Relaxed structures: P63mc CdS(11-20) on R-3c Ba3W2O9(01-12)

3 cells of CdS(11-20) on 2 of Ba3W2O9(01-12), with [1-100] along [01-1-1]; the film is strained by +3.5% and −0.4% in the plane and −1.8% along its normal. The learned potential PET-MAD placed the film on the substrate, for up to three pairs of terminations. DFT then relaxed up to 6 Å on each side of the interface, with the rest of the substrate held and the rest of the film rigid, and the same atoms of each slab alone.

The interface (48 Ba, 54 Cd, 144 O, 54 S and 32 W atoms), relaxed in r2SCAN+rVV10:
332
Lattice="7.4355 0 0 0 20.2008 0 0 0 53.76" pbc="T T F"
O 0.381 1.061 7.105
O 4.097 3.995 7.103
O 0.381 11.161 7.105
O 4.097 14.095 7.103
O 5.286 6.638 7.91
O 1.572 8.513 7.909
O 5.286 16.739 7.91
O 1.572 18.613 7.909
Ba 5.264 1.65 8.101
Ba 1.543 3.405 8.1
Ba 5.264 11.75 8.101
Ba 1.543 13.505 8.1
W 0.996 0.012 8.434
W 4.714 5.038 8.435
W 0.996 10.112 8.434
W 4.714 15.139 8.435
O 2.638 0.845 8.696
O 6.358 4.207 8.696
O 2.638 10.945 8.696
O 6.358 14.308 8.696
O 2.86 5.703 8.891
O 6.577 9.451 8.889
O 2.86 15.804 8.891
O 6.577 19.551 8.889
Ba 0.081 6.855 9.665
Ba 3.799 8.298 9.664
Ba 0.081 16.956 9.665
Ba 3.799 18.398 9.664
O 0.157 1.526 9.759
O 3.875 3.525 9.756
O 0.157 11.626 9.759
O 3.875 13.625 9.756
O 4.876 5.76 10.435
O 1.159 9.39 10.435
O 4.876 15.86 10.435
O 1.159 19.49 10.435
O 5.101 0.82 10.61
O 1.382 4.233 10.608
O 5.101 10.92 10.61
O 1.382 14.334 10.608
W 6.721 0.026 10.864
W 3.002 5.028 10.864
W 6.721 10.126 10.864
W 3.002 15.129 10.864
O 2.516 6.691 11.421
O 6.231 8.463 11.418
O 2.516 16.791 11.421
O 6.231 18.563 11.418
Ba 2.436 1.629 11.468
Ba 6.155 3.424 11.468
Ba 2.436 11.73 11.468
Ba 6.155 13.524 11.468
O 7.344 0.786 12.379
O 3.624 4.264 12.378
O 7.344 10.887 12.379
O 3.624 14.365 12.378
O 7.287 5.863 12.518
O 3.57 9.287 12.518
O 7.287 15.964 12.518
O 3.57 19.388 12.518
O 4.693 1.64 13.406
O 0.975 3.41 13.406
Ba 4.75 6.717 13.366
Ba 1.032 8.433 13.366
O 4.693 11.74 13.406
O 0.975 13.511 13.406
Ba 4.75 16.818 13.366
Ba 1.032 18.534 13.366
W 4.206 0 14.009
W 0.488 5.05 14.009
W 4.206 10.1 14.009
W 0.488 15.151 14.009
O 2.079 5.877 14.28
O 5.797 9.274 14.28
O 2.079 15.977 14.28
O 5.797 19.374 14.28
O 2.296 0.737 14.366
O 6.014 4.313 14.366
O 2.296 10.837 14.366
O 6.014 14.414 14.366
Ba 7.015 1.716 15.158
Ba 3.297 3.334 15.158
O 7.015 6.524 15.158
O 3.297 8.627 15.158
Ba 7.015 11.816 15.158
Ba 3.297 13.434 15.158
O 7.015 16.624 15.158
O 3.297 18.727 15.158
O 4.298 0.737 15.95
O 0.58 4.313 15.95
O 4.298 10.837 15.95
O 0.58 14.414 15.95
O 4.515 5.877 16.036
O 0.797 9.274 16.036
O 4.515 15.977 16.036
O 0.797 19.374 16.036
W 2.388 0 16.306
W 6.106 5.05 16.306
W 2.388 10.1 16.306
W 6.106 15.151 16.306
O 1.901 1.64 16.909
O 5.619 3.41 16.909
Ba 1.844 6.717 16.949
Ba 5.562 8.433 16.949
O 1.901 11.74 16.909
O 5.619 13.511 16.909
Ba 1.844 16.818 16.949
Ba 5.562 18.534 16.949
O 6.742 5.863 17.798
O 3.025 9.287 17.798
O 6.742 15.964 17.798
O 3.025 19.388 17.798
O 6.712 0.813 17.945
O 2.994 4.237 17.945
O 6.712 10.913 17.945
O 2.994 14.338 17.945
Ba 4.175 1.667 18.793
Ba 0.457 3.383 18.793
O 4.117 6.69 18.833
O 0.4 8.461 18.833
Ba 4.175 11.768 18.793
Ba 0.457 13.484 18.793
O 4.117 16.79 18.833
O 0.4 18.561 18.833
W 7.348 0 19.436
W 3.63 5.05 19.436
W 7.348 10.1 19.436
W 3.63 15.151 19.436
O 1.504 0.827 19.707
O 5.222 4.223 19.707
O 1.504 10.927 19.707
O 5.222 14.324 19.707
O 1.721 5.787 19.793
O 5.439 9.364 19.793
O 1.721 15.887 19.793
O 5.439 19.464 19.793
O 6.439 1.474 20.585
O 2.722 3.576 20.585
Ba 6.439 6.766 20.585
Ba 2.722 8.384 20.585
O 6.439 11.574 20.585
O 2.722 13.677 20.585
Ba 6.439 16.867 20.585
Ba 2.722 18.485 20.585
O 3.723 5.787 21.377
O 0.005 9.364 21.377
O 3.723 15.887 21.377
O 0.005 19.464 21.377
O 3.94 0.827 21.462
O 0.222 4.223 21.462
O 3.94 10.927 21.462
O 0.222 14.324 21.462
W 5.531 0 21.733
W 1.813 5.05 21.733
W 5.531 10.1 21.733
W 1.813 15.151 21.733
O 1.326 6.69 22.336
O 5.044 8.461 22.336
O 1.326 16.79 22.336
O 5.044 18.561 22.336
Ba 1.269 1.667 22.376
Ba 4.986 3.383 22.376
Ba 1.269 11.768 22.376
Ba 4.986 13.484 22.376
O 6.161 0.818 23.223
O 2.446 4.231 23.22
O 6.166 10.922 23.216
O 2.452 14.345 23.224
O 2.39 19.417 23.335
O 6.113 5.766 23.367
O 2.383 9.266 23.365
O 6.118 16.062 23.492
Ba 3.6 6.693 24.245
O 7.253 13.548 24.176
O 3.52 1.637 24.329
Ba 7.31 8.456 24.262
O 3.489 11.72 24.266
Ba 3.577 16.773 24.284
Ba 7.315 18.526 24.254
O 7.205 3.395 24.37
W 6.775 5.091 24.909
W 3 10.072 24.86
W 6.783 15.129 24.905
W 3.006 20.171 24.857
O 0.967 5.838 25.141
O 4.633 9.307 25.104
O 4.616 19.352 25.105
O 1.11 10.825 25.23
O 4.864 14.452 25.228
O 0.934 15.964 25.211
O 1.125 0.711 25.254
O 4.82 4.315 25.399
O 5.893 6.591 25.892
Ba 5.939 11.819 25.919
O 2.132 18.663 25.945
Ba 5.959 1.728 26.001
O 2.151 8.613 26.033
Ba 2.201 13.355 26.032
Ba 2.18 3.198 26.074
O 5.89 16.556 26.262
O 6.914 14.303 26.733
O 3.112 0.625 26.828
O 3.107 10.814 26.793
O 6.836 4.407 26.866
O 3.434 6.03 26.947
O 7.039 19.353 26.913
O 7.152 9.243 27.001
O 3.452 15.936 27.24
W 4.992 5.11 27.261
W 1.281 10.187 27.277
W 5.033 14.993 27.282
W 1.25 20.104 27.265
O 4.446 13.311 27.565
Ba 4.56 8.553 27.655
O 0.658 11.774 27.737
Ba 4.429 18.599 27.659
O 0.707 1.496 27.847
Ba 0.889 6.737 27.759
Ba 0.717 16.615 27.91
O 4.252 3.692 28.078
O 5.707 6.256 28.495
O 1.776 19.027 28.598
O 1.883 9.373 28.769
O 5.756 15.324 28.887
S 5.425 10.74 30.087
S 3.695 0.703 30.173
Cd 5.165 13.24 30.175
S 2.896 14.364 30.216
Cd 4.051 3.149 30.428
S 6.416 3.902 30.408
S 3.289 7.212 30.373
S 6.056 17.813 30.369
Cd 3.152 9.743 30.663
Cd 5.507 6.166 30.825
Cd 4.031 16.449 30.85
Cd 5.862 0.018 31.029
Cd 6.8 10.076 32.119
S 6.814 14.146 32.123
Cd 2.417 20.098 32.179
S 2.412 4.011 32.26
S 7.095 7.503 32.276
Cd 1.859 13.417 32.282
Cd 7.271 16.652 32.302
S 2.22 17.556 32.294
Cd 2.022 6.531 32.423
S 1.807 10.861 32.411
Cd 7.419 3.259 32.55
S 0.058 0.721 32.669
Cd 3.32 10.037 34.325
S 5.747 10.823 34.346
Cd 5.794 13.391 34.342
S 3.323 14.159 34.292
S 5.854 17.456 34.308
S 3.53 0.686 34.377
Cd 3.513 3.247 34.411
S 5.899 4.162 34.387
Cd 5.834 6.722 34.362
S 3.397 7.48 34.357
Cd 3.396 16.701 34.396
Cd 5.889 19.982 34.457
S 7.153 0.725 36.392
Cd 7.116 3.282 36.392
S 2.111 4.09 36.392
Cd 2.134 6.649 36.392
S 7.153 7.459 36.392
Cd 7.116 10.016 36.392
S 2.111 10.824 36.392
Cd 2.134 13.382 36.392
S 7.153 14.193 36.392
Cd 7.116 16.75 36.392
S 2.111 17.558 36.392
Cd 2.134 20.116 36.392
S 3.436 0.725 38.43
Cd 3.399 3.282 38.43
S 5.829 4.09 38.429
Cd 5.852 6.649 38.43
S 3.436 7.459 38.43
Cd 3.399 10.016 38.43
S 5.829 10.824 38.429
Cd 5.852 13.382 38.43
S 3.436 14.193 38.43
Cd 3.399 16.75 38.43
S 5.829 17.558 38.429
Cd 5.852 20.116 38.43
S 7.153 0.725 40.468
Cd 7.116 3.282 40.468
S 2.111 4.09 40.467
Cd 2.134 6.649 40.467
S 7.153 7.459 40.468
Cd 7.116 10.016 40.468
S 2.111 10.824 40.467
Cd 2.134 13.382 40.467
S 7.153 14.193 40.468
Cd 7.116 16.75 40.468
S 2.111 17.558 40.467
Cd 2.134 20.116 40.467
S 3.423 0.691 42.521
Cd 3.423 3.246 42.451
S 5.841 4.059 42.525
Cd 5.842 6.614 42.452
S 3.423 7.424 42.521
Cd 3.423 9.98 42.451
S 5.841 10.793 42.525
Cd 5.842 13.348 42.452
S 3.423 14.158 42.521
Cd 3.423 16.713 42.451
S 5.841 17.526 42.525
Cd 5.842 20.081 42.452
S 7.127 0.686 44.51
S 2.138 4.054 44.508
S 7.127 7.42 44.51
S 2.138 10.788 44.508
S 7.127 14.153 44.51
S 2.138 17.521 44.508
Cd 7.147 3.255 44.613
Cd 2.122 6.622 44.609
Cd 7.147 9.989 44.613
Cd 2.122 13.356 44.609
Cd 7.147 16.722 44.613
Cd 2.122 20.089 44.609
Cd 3.809 2.974 46.05
Cd 3.809 9.707 46.05
Cd 3.809 16.441 46.05
Cd 5.46 6.342 46.056
Cd 5.46 13.076 46.056
Cd 5.46 19.81 46.056
S 3.327 0.648 46.672
S 5.94 4.015 46.673
S 3.327 7.382 46.672
S 5.94 10.749 46.673
S 3.327 14.116 46.672
S 5.94 17.483 46.673

The strained slab of P63mc CdS(11-20) alone (54 Cd and 54 S atoms), relaxed in r2SCAN+rVV10:
108
Lattice="7.4355 0 0 0 20.2008 0 0 0 30.24" pbc="T T F"
S 3.33 0.652 6.878
S 5.944 4.02 6.877
S 3.33 7.386 6.878
S 5.944 10.753 6.877
S 3.33 14.119 6.878
S 5.944 17.487 6.877
Cd 3.813 2.978 7.5
Cd 5.463 6.346 7.494
Cd 3.813 9.711 7.5
Cd 5.463 13.08 7.494
Cd 3.813 16.445 7.5
Cd 5.463 19.814 7.494
Cd 7.15 3.259 8.936
Cd 2.126 6.625 8.94
Cd 7.15 9.992 8.936
Cd 2.126 13.359 8.94
Cd 7.15 16.726 8.936
Cd 2.126 20.093 8.94
S 7.13 0.69 9.041
S 2.142 4.057 9.042
S 7.13 7.423 9.042
S 2.142 10.791 9.042
S 7.13 14.157 9.042
S 2.142 17.525 9.042
S 3.427 0.693 11.03
S 5.844 4.061 11.026
S 3.427 7.427 11.03
S 5.844 10.795 11.026
S 3.427 14.161 11.03
S 5.844 17.529 11.026
Cd 3.426 3.249 11.098
Cd 5.845 6.617 11.098
Cd 3.426 9.983 11.098
Cd 5.845 13.35 11.098
Cd 3.426 16.716 11.098
Cd 5.845 20.084 11.098
S 7.156 0.727 13.082
Cd 7.119 3.284 13.082
S 2.114 4.092 13.082
Cd 2.137 6.65 13.082
S 7.156 7.461 13.082
Cd 7.119 10.018 13.082
S 2.114 10.826 13.082
Cd 2.137 13.384 13.082
S 7.156 14.194 13.082
Cd 7.119 16.751 13.082
S 2.114 17.559 13.082
Cd 2.137 20.117 13.082
S 3.438 0.727 15.12
Cd 3.402 3.284 15.12
S 5.832 4.092 15.119
Cd 5.855 6.65 15.12
S 3.438 7.461 15.12
Cd 3.402 10.018 15.12
S 5.832 10.826 15.119
Cd 5.855 13.384 15.12
S 3.438 14.194 15.12
Cd 3.402 16.751 15.12
S 5.832 17.559 15.119
Cd 5.855 20.117 15.12
S 7.156 0.727 17.158
Cd 7.119 3.284 17.158
S 2.114 4.092 17.157
Cd 2.137 6.65 17.157
S 7.156 7.461 17.158
Cd 7.119 10.018 17.158
S 2.114 10.826 17.157
Cd 2.137 13.384 17.157
S 7.156 14.194 17.158
Cd 7.119 16.751 17.158
S 2.114 17.559 17.157
Cd 2.137 20.117 17.157
Cd 3.426 3.248 19.141
Cd 5.845 6.616 19.142
Cd 3.426 9.981 19.141
Cd 5.845 13.349 19.142
Cd 3.426 16.715 19.141
Cd 5.845 20.083 19.142
S 3.426 0.692 19.211
S 5.844 4.061 19.215
S 3.426 7.426 19.211
S 5.844 10.794 19.215
S 3.426 14.16 19.211
S 5.844 17.528 19.215
S 7.13 0.688 21.199
S 2.141 4.056 21.198
S 7.13 7.422 21.199
S 2.141 10.789 21.198
S 7.13 14.155 21.199
S 2.141 17.523 21.198
Cd 7.15 3.257 21.303
Cd 2.125 6.624 21.299
Cd 7.15 9.99 21.303
Cd 2.125 13.357 21.299
Cd 7.15 16.724 21.303
Cd 2.125 20.091 21.299
Cd 3.812 2.976 22.74
Cd 5.463 6.344 22.746
Cd 3.812 9.709 22.74
Cd 5.463 13.078 22.746
Cd 3.812 16.443 22.74
Cd 5.463 19.811 22.746
S 3.33 0.65 23.362
S 5.943 4.017 23.363
S 3.33 7.384 23.362
S 5.943 10.751 23.363
S 3.33 14.117 23.362
S 5.943 17.484 23.363
